Relaxed structures from a DFT study of Si at the Σ9 (114)[1-10] symmetric tilt grain boundary in fcc Ir

They can include metastable forms and reference structures, such as a clean host or a free molecule. Learned potentials proposed many of the starting structures, and made any amorphous part.

A periodic cell (Ir199Si), relaxed in r2SCAN with the first 36 atoms held:
200
Lattice="10.8752 0 0 5.4376 11.5349 0 0 0 23.2829" pbc="T T T"
Ir 4.758 9.458 0.509
Ir 7.477 9.458 0.509
Ir 10.196 9.458 0.509
Ir 12.914 9.458 0.509
Ir 3.399 4.571 0.567
Ir 6.117 4.571 0.567
Ir 8.836 4.571 0.567
Ir 11.555 4.571 0.567
Ir 0.68 0.226 0.78
Ir 3.399 0.226 0.78
Ir 6.117 0.226 0.78
Ir 8.836 0.226 0.78
Ir 6.117 7.232 1.702
Ir 8.836 7.232 1.702
Ir 11.555 7.232 1.702
Ir 14.274 7.232 1.702
Ir 2.039 2.496 1.785
Ir 4.758 2.496 1.785
Ir 7.477 2.496 1.785
Ir 10.196 2.496 1.785
Ir 4.758 4.405 21.476
Ir 7.477 4.405 21.476
Ir 10.196 4.405 21.476
Ir 12.914 4.405 21.476
Ir 6.117 8.802 21.663
Ir 8.836 8.802 21.663
Ir 11.555 8.802 21.663
Ir 14.274 8.802 21.663
Ir 2.039 1.825 22.407
Ir 4.758 1.825 22.407
Ir 7.477 1.825 22.407
Ir 10.196 1.825 22.407
Ir 4.758 6.691 22.827
Ir 7.477 6.691 22.827
Ir 10.196 6.691 22.827
Ir 12.914 6.691 22.827
Ir 6.119 9.69 2.726
Ir 8.837 9.691 2.725
Ir 11.556 9.692 2.725
Ir 14.275 9.691 2.725
Ir 4.758 5.181 2.883
Ir 7.478 5.182 2.883
Ir 10.197 5.181 2.883
Ir 12.914 5.181 2.883
Ir 0.679 0.714 3.389
Ir 3.394 0.714 3.392
Ir 6.116 0.717 3.396
Ir 8.839 0.714 3.392
Ir 4.758 7.76 3.962
Ir 7.478 7.759 3.962
Ir 10.197 7.76 3.961
Ir 12.915 7.761 3.961
Ir 3.399 3.265 4.188
Ir 6.119 3.266 4.187
Ir 8.838 3.264 4.187
Ir 11.556 3.264 4.191
Ir 7.477 10.372 4.896
Ir 10.196 10.373 4.894
Ir 12.916 10.373 4.894
Ir 15.635 10.372 4.895
Ir 3.397 5.829 5.205
Ir 6.118 5.829 5.205
Ir 8.84 5.829 5.205
Ir 11.556 5.83 5.207
Ir 2.037 1.359 5.639
Ir 4.754 1.359 5.638
Ir 7.484 1.359 5.638
Ir 10.201 1.359 5.64
Ir 6.119 8.423 6.215
Ir 8.839 8.431 6.21
Ir 11.556 8.433 6.212
Ir 14.273 8.431 6.21
Ir 2.036 3.882 6.473
Ir 4.755 3.883 6.467
Ir 7.48 3.883 6.467
Ir 10.199 3.882 6.473
Ir 6.119 10.96 7.147
Ir 8.836 10.962 7.145
Ir 11.557 10.962 7.145
Ir 14.277 10.962 7.145
Ir 4.75 6.503 7.487
Ir 7.487 6.503 7.488
Ir 10.202 6.501 7.491
Ir 12.909 6.501 7.492
Ir 3.388 1.943 7.932
Ir 6.118 1.941 7.916
Ir 8.848 1.944 7.931
Ir 11.556 1.939 7.957
Ir 4.757 9.029 8.517
Ir 7.479 9.029 8.517
Ir 10.198 9.034 8.517
Ir 12.913 9.034 8.518
Ir 3.393 4.564 8.643
Ir 6.118 4.57 8.637
Ir 8.842 4.564 8.643
Ir 11.555 4.541 8.661
Ir 2.038 0.062 9.464
Ir 4.759 0.079 9.45
Ir 7.482 0.079 9.451
Ir 10.202 0.062 9.463
Ir 3.399 7.105 9.817
Ir 6.118 7.107 9.82
Ir 8.837 7.105 9.816
Ir 11.556 7.122 9.823
Ir 4.76 2.735 10.021
Ir 7.476 2.734 10.02
Ir 2.009 2.703 10.134
Ir 10.227 2.701 10.134
Ir 6.12 9.657 10.769
Ir 8.842 9.653 10.779
Ir 11.557 9.677 10.772
Ir 14.273 9.653 10.779
Ir 3.397 4.851 11.186
Ir 6.118 4.853 11.186
Ir 8.839 4.851 11.186
Ir 11.556 4.872 11.197
Si 11.557 1.73 12.032
Ir 3.497 2.029 12.14
Ir 8.739 2.037 12.141
Ir 6.118 2.024 12.152
Ir 4.76 6.987 12.197
Ir 7.475 6.985 12.198
Ir 10.193 6.983 12.197
Ir 12.917 6.981 12.198
Ir 7.487 11.283 12.398
Ir 10.192 11.26 12.416
Ir 12.923 11.261 12.416
Ir 15.627 11.287 12.396
Ir 4.755 4.303 13.339
Ir 7.481 4.303 13.339
Ir 10.198 4.378 13.34
Ir 12.914 4.38 13.342
Ir 11.556 9.036 13.447
Ir 6.118 9.061 13.428
Ir 8.851 8.999 13.493
Ir 14.261 8.999 13.493
Ir 1.999 1.873 14.237
Ir 10.235 1.872 14.239
Ir 4.752 1.857 14.374
Ir 7.482 1.856 14.375
Ir 3.412 6.37 14.528
Ir 6.117 6.353 14.516
Ir 8.824 6.369 14.528
Ir 11.556 6.37 14.531
Ir 7.476 10.832 15.021
Ir 10.194 10.83 15.025
Ir 12.918 10.83 15.026
Ir 15.636 10.832 15.02
Ir 3.391 3.773 15.585
Ir 6.117 3.775 15.596
Ir 8.843 3.773 15.585
Ir 11.555 3.767 15.571
Ir 4.756 8.278 15.816
Ir 7.478 8.278 15.815
Ir 10.198 8.271 15.833
Ir 12.912 8.272 15.832
Ir 0.68 1.179 16.479
Ir 3.389 1.168 16.505
Ir 6.117 1.158 16.531
Ir 8.847 1.169 16.505
Ir 4.757 5.7 16.84
Ir 7.479 5.7 16.84
Ir 10.197 5.699 16.842
Ir 12.913 5.699 16.841
Ir 6.117 10.187 17.26
Ir 8.828 10.182 17.265
Ir 11.556 10.173 17.262
Ir 14.282 10.182 17.263
Ir 2.038 3.099 17.837
Ir 4.757 3.1 17.846
Ir 7.479 3.1 17.846
Ir 10.197 3.099 17.837
Ir 6.117 7.644 18.096
Ir 8.836 7.647 18.103
Ir 11.555 7.645 18.107
Ir 14.273 7.647 18.103
Ir 2.031 0.571 18.763
Ir 4.747 0.571 18.759
Ir 7.487 0.571 18.759
Ir 10.204 0.571 18.762
Ir 3.398 5.018 19.125
Ir 6.117 5.022 19.123
Ir 8.836 5.018 19.125
Ir 11.555 5.017 19.124
Ir 4.759 9.582 19.54
Ir 7.475 9.581 19.541
Ir 10.194 9.585 19.543
Ir 12.916 9.585 19.542
Ir 3.396 2.493 20.155
Ir 6.116 2.494 20.155
Ir 8.837 2.493 20.155
Ir 11.554 2.491 20.153
Ir 4.758 6.955 20.279
Ir 7.476 6.955 20.279
Ir 10.194 6.955 20.279
Ir 12.915 6.955 20.279
Ir 6.118 11.44 21.081
Ir 8.833 11.443 21.07
Ir 11.555 11.445 21.057
Ir 14.277 11.443 21.069

A periodic cell (Ir199Si), relaxed in r2SCAN with the first 36 atoms held:
200
Lattice="10.8752 0 0 5.4376 11.5349 0 0 0 23.2829" pbc="T T T"
Ir 4.758 9.458 0.509
Ir 7.477 9.458 0.509
Ir 10.196 9.458 0.509
Ir 12.914 9.458 0.509
Ir 3.399 4.571 0.567
Ir 6.117 4.571 0.567
Ir 8.836 4.571 0.567
Ir 11.555 4.571 0.567
Ir 0.68 0.226 0.78
Ir 3.399 0.226 0.78
Ir 6.117 0.226 0.78
Ir 8.836 0.226 0.78
Ir 6.117 7.232 1.702
Ir 8.836 7.232 1.702
Ir 11.555 7.232 1.702
Ir 14.274 7.232 1.702
Ir 2.039 2.496 1.785
Ir 4.758 2.496 1.785
Ir 7.477 2.496 1.785
Ir 10.196 2.496 1.785
Ir 4.758 4.405 21.476
Ir 7.477 4.405 21.476
Ir 10.196 4.405 21.476
Ir 12.914 4.405 21.476
Ir 6.117 8.802 21.663
Ir 8.836 8.802 21.663
Ir 11.555 8.802 21.663
Ir 14.274 8.802 21.663
Ir 2.039 1.825 22.407
Ir 4.758 1.825 22.407
Ir 7.477 1.825 22.407
Ir 10.196 1.825 22.407
Ir 4.758 6.691 22.827
Ir 7.477 6.691 22.827
Ir 10.196 6.691 22.827
Ir 12.914 6.691 22.827
Ir 6.118 9.691 2.725
Ir 8.837 9.691 2.725
Ir 11.555 9.691 2.725
Ir 14.275 9.691 2.725
Ir 4.759 5.181 2.883
Ir 7.477 5.181 2.881
Ir 10.197 5.182 2.882
Ir 12.915 5.182 2.882
Ir 0.68 0.714 3.39
Ir 3.397 0.714 3.39
Ir 6.116 0.714 3.392
Ir 8.835 0.714 3.392
Ir 4.758 7.759 3.961
Ir 7.477 7.76 3.962
Ir 10.196 7.759 3.961
Ir 12.915 7.76 3.961
Ir 3.399 3.264 4.187
Ir 6.119 3.264 4.188
Ir 8.838 3.264 4.187
Ir 11.557 3.265 4.187
Ir 7.478 10.371 4.895
Ir 10.196 10.371 4.894
Ir 12.915 10.373 4.893
Ir 15.635 10.372 4.894
Ir 3.399 5.83 5.204
Ir 6.119 5.83 5.204
Ir 8.836 5.829 5.203
Ir 11.556 5.83 5.204
Ir 2.041 1.359 5.635
Ir 4.758 1.359 5.635
Ir 7.478 1.359 5.636
Ir 10.199 1.359 5.634
Ir 6.117 8.429 6.211
Ir 8.838 8.429 6.211
Ir 11.556 8.431 6.211
Ir 14.275 8.431 6.21
Ir 2.039 3.885 6.47
Ir 4.756 3.884 6.468
Ir 7.477 3.885 6.468
Ir 10.198 3.884 6.468
Ir 6.119 10.96 7.145
Ir 8.838 10.96 7.145
Ir 11.556 10.961 7.145
Ir 14.276 10.961 7.144
Ir 4.757 6.502 7.489
Ir 7.477 6.497 7.492
Ir 10.197 6.502 7.488
Ir 12.915 6.504 7.486
Ir 3.394 1.942 7.93
Ir 6.112 1.942 7.926
Ir 8.842 1.942 7.925
Ir 11.559 1.942 7.929
Ir 4.758 9.028 8.517
Ir 7.478 9.024 8.517
Ir 10.197 9.028 8.517
Ir 12.915 9.031 8.517
Ir 3.396 4.561 8.65
Ir 6.109 4.556 8.644
Ir 8.845 4.556 8.645
Ir 11.558 4.561 8.65
Ir 2.042 0.076 9.456
Ir 4.761 0.073 9.455
Ir 7.48 0.08 9.452
Ir 10.199 0.074 9.454
Ir 3.4 7.102 9.82
Ir 6.118 7.101 9.822
Ir 8.837 7.101 9.822
Ir 11.555 7.101 9.82
Ir 7.477 2.727 10.037
Ir 2.04 2.714 10.071
Ir 4.747 2.721 10.058
Ir 10.208 2.72 10.058
Ir 6.115 9.662 10.762
Ir 8.843 9.662 10.761
Ir 11.561 9.667 10.771
Ir 14.273 9.668 10.771
Ir 6.117 4.839 11.193
Ir 8.838 4.839 11.193
Ir 3.394 4.853 11.199
Ir 11.561 4.853 11.199
Ir 3.372 2.015 12.241
Ir 6.109 2.035 12.153
Ir 8.845 2.038 12.153
Ir 11.582 2.017 12.242
Ir 4.756 6.978 12.2
Ir 7.477 6.979 12.197
Ir 10.199 6.978 12.2
Ir 12.914 7.041 12.167
Ir 7.479 11.258 12.385
Ir 10.199 11.277 12.41
Ir 12.917 11.292 12.405
Ir 15.633 11.277 12.411
Ir 2.04 4.247 13.35
Ir 4.757 4.296 13.348
Ir 7.478 4.308 13.346
Ir 10.198 4.295 13.348
Ir 6.117 9.039 13.435
Ir 8.838 9.039 13.435
Ir 11.556 9.04 13.456
Ir 14.274 9.038 13.458
Si 2.039 1.849 14.373
Ir 7.477 1.849 14.371
Ir 4.804 1.861 14.38
Ir 10.149 1.861 14.379
Ir 3.39 6.339 14.504
Ir 11.564 6.339 14.504
Ir 6.115 6.352 14.516
Ir 8.84 6.353 14.516
Ir 10.194 10.829 15.017
Ir 12.915 10.822 15.025
Ir 15.637 10.83 15.018
Ir 7.478 10.888 14.981
Ir 3.395 3.761 15.599
Ir 6.116 3.785 15.612
Ir 8.837 3.785 15.613
Ir 11.558 3.761 15.599
Ir 4.76 8.271 15.818
Ir 7.477 8.275 15.812
Ir 10.194 8.27 15.819
Ir 12.915 8.259 15.816
Ir 0.688 1.175 16.493
Ir 3.389 1.175 16.491
Ir 6.114 1.161 16.537
Ir 8.839 1.161 16.538
Ir 4.765 5.71 16.845
Ir 7.477 5.719 16.839
Ir 10.19 5.71 16.845
Ir 12.915 5.695 16.83
Ir 6.124 10.18 17.249
Ir 8.83 10.181 17.249
Ir 11.554 10.173 17.26
Ir 14.276 10.173 17.26
Ir 2.039 3.095 17.849
Ir 4.757 3.098 17.852
Ir 7.477 3.102 17.852
Ir 10.196 3.098 17.852
Ir 6.109 7.644 18.096
Ir 8.844 7.644 18.096
Ir 11.558 7.646 18.099
Ir 14.27 7.646 18.099
Ir 2.039 0.558 18.771
Ir 4.757 0.569 18.773
Ir 7.477 0.566 18.784
Ir 10.196 0.569 18.774
Ir 3.397 5.017 19.123
Ir 6.118 5.02 19.131
Ir 8.836 5.02 19.132
Ir 11.557 5.018 19.123
Ir 4.76 9.581 19.538
Ir 7.477 9.575 19.536
Ir 10.194 9.581 19.538
Ir 12.914 9.581 19.541
Ir 3.397 2.49 20.153
Ir 6.118 2.495 20.162
Ir 8.834 2.495 20.162
Ir 11.555 2.489 20.153
Ir 4.756 6.958 20.278
Ir 7.476 6.962 20.276
Ir 10.196 6.958 20.279
Ir 12.914 6.955 20.278
Ir 6.12 11.44 21.083
Ir 8.834 11.44 21.083
Ir 11.546 11.442 21.061
Ir 14.282 11.442 21.062

A periodic cell (Ir199Si), relaxed in r2SCAN with the first 36 atoms held:
200
Lattice="10.8752 0 0 5.4376 11.5349 0 0 0 23.2829" pbc="T T T"
Ir 4.758 9.458 0.509
Ir 7.477 9.458 0.509
Ir 10.196 9.458 0.509
Ir 12.914 9.458 0.509
Ir 3.399 4.571 0.567
Ir 6.117 4.571 0.567
Ir 8.836 4.571 0.567
Ir 11.555 4.571 0.567
Ir 0.68 0.226 0.78
Ir 3.399 0.226 0.78
Ir 6.117 0.226 0.78
Ir 8.836 0.226 0.78
Ir 6.117 7.232 1.702
Ir 8.836 7.232 1.702
Ir 11.555 7.232 1.702
Ir 14.274 7.232 1.702
Ir 2.039 2.496 1.785
Ir 4.758 2.496 1.785
Ir 7.477 2.496 1.785
Ir 10.196 2.496 1.785
Ir 4.758 4.405 21.476
Ir 7.477 4.405 21.476
Ir 10.196 4.405 21.476
Ir 12.914 4.405 21.476
Ir 6.117 8.802 21.663
Ir 8.836 8.802 21.663
Ir 11.555 8.802 21.663
Ir 14.274 8.802 21.663
Ir 2.039 1.825 22.407
Ir 4.758 1.825 22.407
Ir 7.477 1.825 22.407
Ir 10.196 1.825 22.407
Ir 4.758 6.691 22.827
Ir 7.477 6.691 22.827
Ir 10.196 6.691 22.827
Ir 12.914 6.691 22.827
Ir 6.118 9.694 2.724
Ir 8.837 9.692 2.721
Ir 11.556 9.69 2.724
Ir 14.275 9.692 2.721
Ir 4.758 5.197 2.886
Ir 7.479 5.197 2.885
Ir 10.198 5.189 2.891
Ir 12.913 5.189 2.892
Ir 0.679 0.715 3.39
Ir 3.398 0.709 3.384
Ir 6.117 0.711 3.381
Ir 8.836 0.71 3.384
Ir 4.758 7.766 3.961
Ir 7.478 7.766 3.961
Ir 10.199 7.763 3.967
Ir 12.913 7.763 3.967
Ir 3.407 3.269 4.166
Ir 6.119 3.269 4.161
Ir 8.829 3.269 4.167
Ir 11.556 3.27 4.197
Ir 7.486 10.368 4.895
Ir 10.2 10.378 4.892
Ir 12.911 10.377 4.892
Ir 15.626 10.368 4.895
Ir 3.396 5.842 5.216
Ir 6.118 5.846 5.21
Ir 8.84 5.843 5.215
Ir 11.556 5.839 5.222
Ir 2.038 1.371 5.617
Ir 4.759 1.373 5.609
Ir 7.48 1.372 5.609
Ir 10.2 1.37 5.617
Ir 8.842 8.441 6.212
Ir 11.556 8.43 6.223
Ir 14.271 8.441 6.213
Ir 6.119 8.456 6.214
Ir 4.763 3.896 6.44
Ir 7.472 3.896 6.44
Ir 2.022 3.901 6.489
Ir 10.212 3.901 6.489
Ir 6.119 10.97 7.138
Ir 8.836 10.983 7.136
Ir 11.557 10.969 7.139
Ir 14.278 10.983 7.136
Ir 4.753 6.529 7.491
Ir 7.485 6.529 7.491
Ir 10.216 6.48 7.544
Ir 12.895 6.48 7.545
Ir 3.399 1.964 7.891
Ir 6.118 1.959 7.888
Ir 8.836 1.964 7.891
Ir 11.556 1.954 7.89
Ir 4.756 9.05 8.515
Ir 7.481 9.049 8.515
Ir 10.195 9.051 8.518
Ir 12.916 9.051 8.518
Ir 3.446 4.563 8.628
Ir 6.117 4.59 8.632
Ir 8.79 4.563 8.629
Si 11.555 4.606 8.63
Ir 2.038 0.116 9.446
Ir 4.757 0.111 9.433
Ir 7.483 0.11 9.434
Ir 10.203 0.115 9.446
Ir 3.404 7.149 9.847
Ir 8.834 7.148 9.848
Ir 6.118 7.15 9.842
Ir 11.556 7.204 9.866
Ir 4.761 2.728 10.014
Ir 7.474 2.728 10.014
Ir 2.042 2.784 9.981
Ir 10.194 2.783 9.981
Ir 6.12 9.725 10.763
Ir 8.838 9.724 10.765
Ir 11.557 9.738 10.763
Ir 14.277 9.723 10.765
Ir 11.555 4.883 11.071
Ir 3.4 4.857 11.173
Ir 6.119 4.851 11.181
Ir 8.836 4.858 11.173
Ir 3.394 2.108 12.142
Ir 8.841 2.107 12.143
Ir 11.555 2.15 12.125
Ir 6.118 2.118 12.151
Ir 10.2 6.941 12.222
Ir 12.91 6.94 12.222
Ir 4.757 6.964 12.214
Ir 7.478 6.965 12.213
Ir 7.476 11.334 12.405
Ir 10.198 11.329 12.414
Ir 12.916 11.328 12.415
Ir 15.638 11.334 12.405
Ir 2.032 4.305 13.326
Ir 4.76 4.316 13.339
Ir 7.477 4.315 13.339
Ir 10.203 4.305 13.327
Ir 8.836 9.049 13.422
Ir 11.556 9.045 13.413
Ir 14.275 9.049 13.422
Ir 6.118 9.05 13.425
Ir 2.033 1.835 14.347
Ir 4.751 1.842 14.349
Ir 7.483 1.842 14.35
Ir 10.201 1.835 14.347
Ir 11.556 6.347 14.524
Ir 3.398 6.354 14.524
Ir 6.118 6.353 14.527
Ir 8.838 6.354 14.524
Ir 7.478 10.82 15.02
Ir 10.197 10.822 15.021
Ir 12.915 10.822 15.021
Ir 15.634 10.82 15.02
Ir 3.394 3.769 15.587
Ir 6.117 3.769 15.593
Ir 8.841 3.769 15.588
Ir 11.555 3.766 15.589
Ir 4.758 8.27 15.819
Ir 7.477 8.27 15.819
Ir 10.197 8.27 15.817
Ir 12.914 8.27 15.817
Ir 0.68 1.157 16.524
Ir 3.398 1.159 16.525
Ir 6.117 1.159 16.52
Ir 8.837 1.16 16.525
Ir 4.757 5.691 16.845
Ir 7.478 5.691 16.845
Ir 10.197 5.693 16.844
Ir 12.914 5.693 16.844
Ir 6.118 10.168 17.26
Ir 8.837 10.171 17.261
Ir 11.556 10.172 17.259
Ir 14.274 10.171 17.261
Ir 2.039 3.095 17.846
Ir 4.756 3.097 17.842
Ir 7.479 3.097 17.842
Ir 10.196 3.095 17.846
Ir 6.117 7.639 18.097
Ir 8.836 7.641 18.096
Ir 11.555 7.642 18.097
Ir 14.273 7.641 18.096
Ir 2.039 0.565 18.775
Ir 4.758 0.566 18.773
Ir 7.477 0.566 18.773
Ir 10.195 0.564 18.775
Ir 3.398 5.014 19.13
Ir 6.117 5.013 19.132
Ir 8.837 5.014 19.13
Ir 11.555 5.014 19.131
Ir 4.758 9.579 19.542
Ir 7.477 9.579 19.542
Ir 10.196 9.58 19.542
Ir 12.914 9.581 19.542
Ir 3.398 2.49 20.158
Ir 6.117 2.491 20.157
Ir 8.835 2.49 20.158
Ir 11.554 2.49 20.156
Ir 4.757 6.957 20.275
Ir 7.476 6.957 20.275
Ir 10.195 6.956 20.276
Ir 12.914 6.956 20.276
Ir 6.117 11.438 21.078
Ir 8.836 11.438 21.078
Ir 11.555 11.438 21.075
Ir 14.273 11.439 21.077

A periodic cell (Ir199Si), relaxed in r2SCAN with the first 36 atoms held:
200
Lattice="10.8752 0 0 5.4376 11.5349 0 0 0 23.2829" pbc="T T T"
Ir 4.758 9.458 0.509
Ir 7.477 9.458 0.509
Ir 10.196 9.458 0.509
Ir 12.914 9.458 0.509
Ir 3.399 4.571 0.567
Ir 6.117 4.571 0.567
Ir 8.836 4.571 0.567
Ir 11.555 4.571 0.567
Ir 0.68 0.226 0.78
Ir 3.399 0.226 0.78
Ir 6.117 0.226 0.78
Ir 8.836 0.226 0.78
Ir 6.117 7.232 1.702
Ir 8.836 7.232 1.702
Ir 11.555 7.232 1.702
Ir 14.274 7.232 1.702
Ir 2.039 2.496 1.785
Ir 4.758 2.496 1.785
Ir 7.477 2.496 1.785
Ir 10.196 2.496 1.785
Ir 4.758 4.405 21.476
Ir 7.477 4.405 21.476
Ir 10.196 4.405 21.476
Ir 12.914 4.405 21.476
Ir 6.117 8.802 21.663
Ir 8.836 8.802 21.663
Ir 11.555 8.802 21.663
Ir 14.274 8.802 21.663
Ir 2.039 1.825 22.407
Ir 4.758 1.825 22.407
Ir 7.477 1.825 22.407
Ir 10.196 1.825 22.407
Ir 4.758 6.691 22.827
Ir 7.477 6.691 22.827
Ir 10.196 6.691 22.827
Ir 12.914 6.691 22.827
Ir 6.119 9.698 2.723
Ir 8.836 9.697 2.723
Ir 11.555 9.698 2.723
Ir 14.276 9.699 2.723
Ir 4.758 5.19 2.885
Ir 7.477 5.191 2.883
Ir 10.197 5.191 2.885
Ir 12.915 5.189 2.886
Ir 0.684 0.722 3.389
Ir 3.392 0.722 3.389
Ir 6.107 0.723 3.392
Ir 8.845 0.723 3.392
Ir 4.756 7.771 3.96
Ir 7.477 7.772 3.962
Ir 10.198 7.77 3.959
Ir 12.915 7.771 3.961
Ir 3.398 3.272 4.189
Ir 6.118 3.278 4.183
Ir 8.838 3.278 4.184
Ir 11.557 3.272 4.19
Ir 7.478 10.378 4.901
Ir 10.192 10.381 4.895
Ir 12.915 10.385 4.889
Ir 15.638 10.381 4.895
Ir 3.397 5.841 5.211
Ir 6.117 5.844 5.207
Ir 8.838 5.845 5.207
Ir 11.558 5.841 5.211
Ir 2.041 1.365 5.642
Ir 4.766 1.371 5.621
Ir 7.478 1.373 5.611
Ir 10.191 1.372 5.623
Ir 6.107 8.442 6.213
Ir 8.848 8.443 6.213
Ir 11.559 8.448 6.212
Ir 14.272 8.449 6.212
Ir 2.039 3.891 6.474
Ir 4.75 3.896 6.471
Ir 7.477 3.902 6.46
Ir 10.204 3.897 6.471
Ir 11.553 10.979 7.14
Ir 14.279 10.98 7.14
Ir 6.126 10.988 7.151
Ir 8.831 10.989 7.151
Ir 4.758 6.526 7.49
Ir 7.477 6.549 7.497
Ir 10.197 6.526 7.489
Ir 12.915 6.519 7.494
Ir 6.115 1.963 7.886
Ir 8.84 1.963 7.886
Ir 3.389 1.964 7.974
Ir 11.566 1.964 7.974
Ir 7.477 9.044 8.513
Ir 4.757 9.053 8.52
Ir 10.198 9.053 8.521
Ir 12.915 9.054 8.517
Ir 6.116 4.594 8.629
Ir 8.837 4.593 8.63
Ir 3.376 4.566 8.66
Ir 11.578 4.565 8.661
Ir 7.48 0.094 9.436
Ir 2.041 0.096 9.497
Ir 4.765 0.1 9.451
Ir 10.194 0.099 9.451
Ir 3.397 7.135 9.831
Ir 6.115 7.134 9.831
Ir 8.839 7.134 9.83
Ir 11.557 7.135 9.831
Si 2.04 2.721 9.992
Ir 7.477 2.739 10.015
Ir 4.836 2.752 10.009
Ir 10.119 2.751 10.01
Ir 6.115 9.7 10.776
Ir 8.842 9.7 10.776
Ir 11.559 9.709 10.772
Ir 14.274 9.708 10.772
Ir 3.394 4.864 11.186
Ir 6.12 4.866 11.183
Ir 8.835 4.867 11.183
Ir 11.56 4.865 11.188
Ir 3.371 2.135 12.052
Ir 6.11 2.086 12.147
Ir 8.844 2.083 12.146
Ir 11.582 2.131 12.051
Ir 4.762 6.99 12.208
Ir 7.477 6.995 12.209
Ir 10.192 6.993 12.207
Ir 12.915 6.969 12.209
Ir 7.478 11.312 12.425
Ir 10.194 11.316 12.413
Ir 12.916 11.325 12.414
Ir 15.638 11.315 12.413
Ir 2.04 4.294 13.332
Ir 4.758 4.302 13.334
Ir 7.478 4.302 13.337
Ir 10.197 4.302 13.334
Ir 6.112 9.043 13.432
Ir 8.843 9.043 13.431
Ir 11.559 9.054 13.436
Ir 14.272 9.054 13.436
Ir 2.039 1.816 14.313
Ir 4.743 1.829 14.329
Ir 10.21 1.83 14.329
Ir 7.477 1.84 14.357
Ir 3.396 6.343 14.516
Ir 6.117 6.342 14.517
Ir 8.838 6.342 14.517
Ir 11.558 6.343 14.517
Ir 7.477 10.818 15.036
Ir 10.193 10.821 15.027
Ir 12.915 10.824 15.024
Ir 15.637 10.82 15.027
Ir 3.397 3.754 15.587
Ir 6.115 3.762 15.592
Ir 8.839 3.762 15.592
Ir 11.557 3.755 15.587
Ir 4.758 8.264 15.817
Ir 7.477 8.263 15.816
Ir 10.196 8.265 15.818
Ir 12.915 8.265 15.816
Ir 0.683 1.16 16.519
Ir 3.395 1.16 16.519
Ir 6.106 1.164 16.513
Ir 8.847 1.164 16.513
Ir 4.756 5.688 16.838
Ir 7.477 5.685 16.838
Ir 10.198 5.688 16.838
Ir 12.915 5.688 16.838
Ir 6.118 10.166 17.263
Ir 8.836 10.166 17.263
Ir 11.555 10.17 17.26
Ir 14.274 10.17 17.26
Ir 2.039 3.094 17.846
Ir 4.756 3.094 17.846
Ir 7.477 3.091 17.847
Ir 10.197 3.094 17.847
Ir 6.117 7.633 18.095
Ir 8.836 7.634 18.095
Ir 11.555 7.638 18.096
Ir 14.273 7.638 18.096
Ir 2.039 0.562 18.773
Ir 4.757 0.563 18.769
Ir 7.477 0.564 18.762
Ir 10.197 0.564 18.769
Ir 3.398 5.015 19.127
Ir 6.117 5.013 19.127
Ir 8.836 5.014 19.128
Ir 11.555 5.015 19.127
Ir 4.757 9.578 19.541
Ir 7.477 9.576 19.542
Ir 10.196 9.578 19.541
Ir 12.914 9.579 19.541
Ir 3.398 2.49 20.156
Ir 6.117 2.489 20.157
Ir 8.835 2.488 20.157
Ir 11.554 2.49 20.157
Ir 4.757 6.955 20.276
Ir 7.476 6.955 20.276
Ir 10.195 6.955 20.276
Ir 12.914 6.955 20.276
Ir 6.118 11.438 21.079
Ir 8.835 11.438 21.078
Ir 11.555 11.439 21.07
Ir 14.275 11.439 21.07
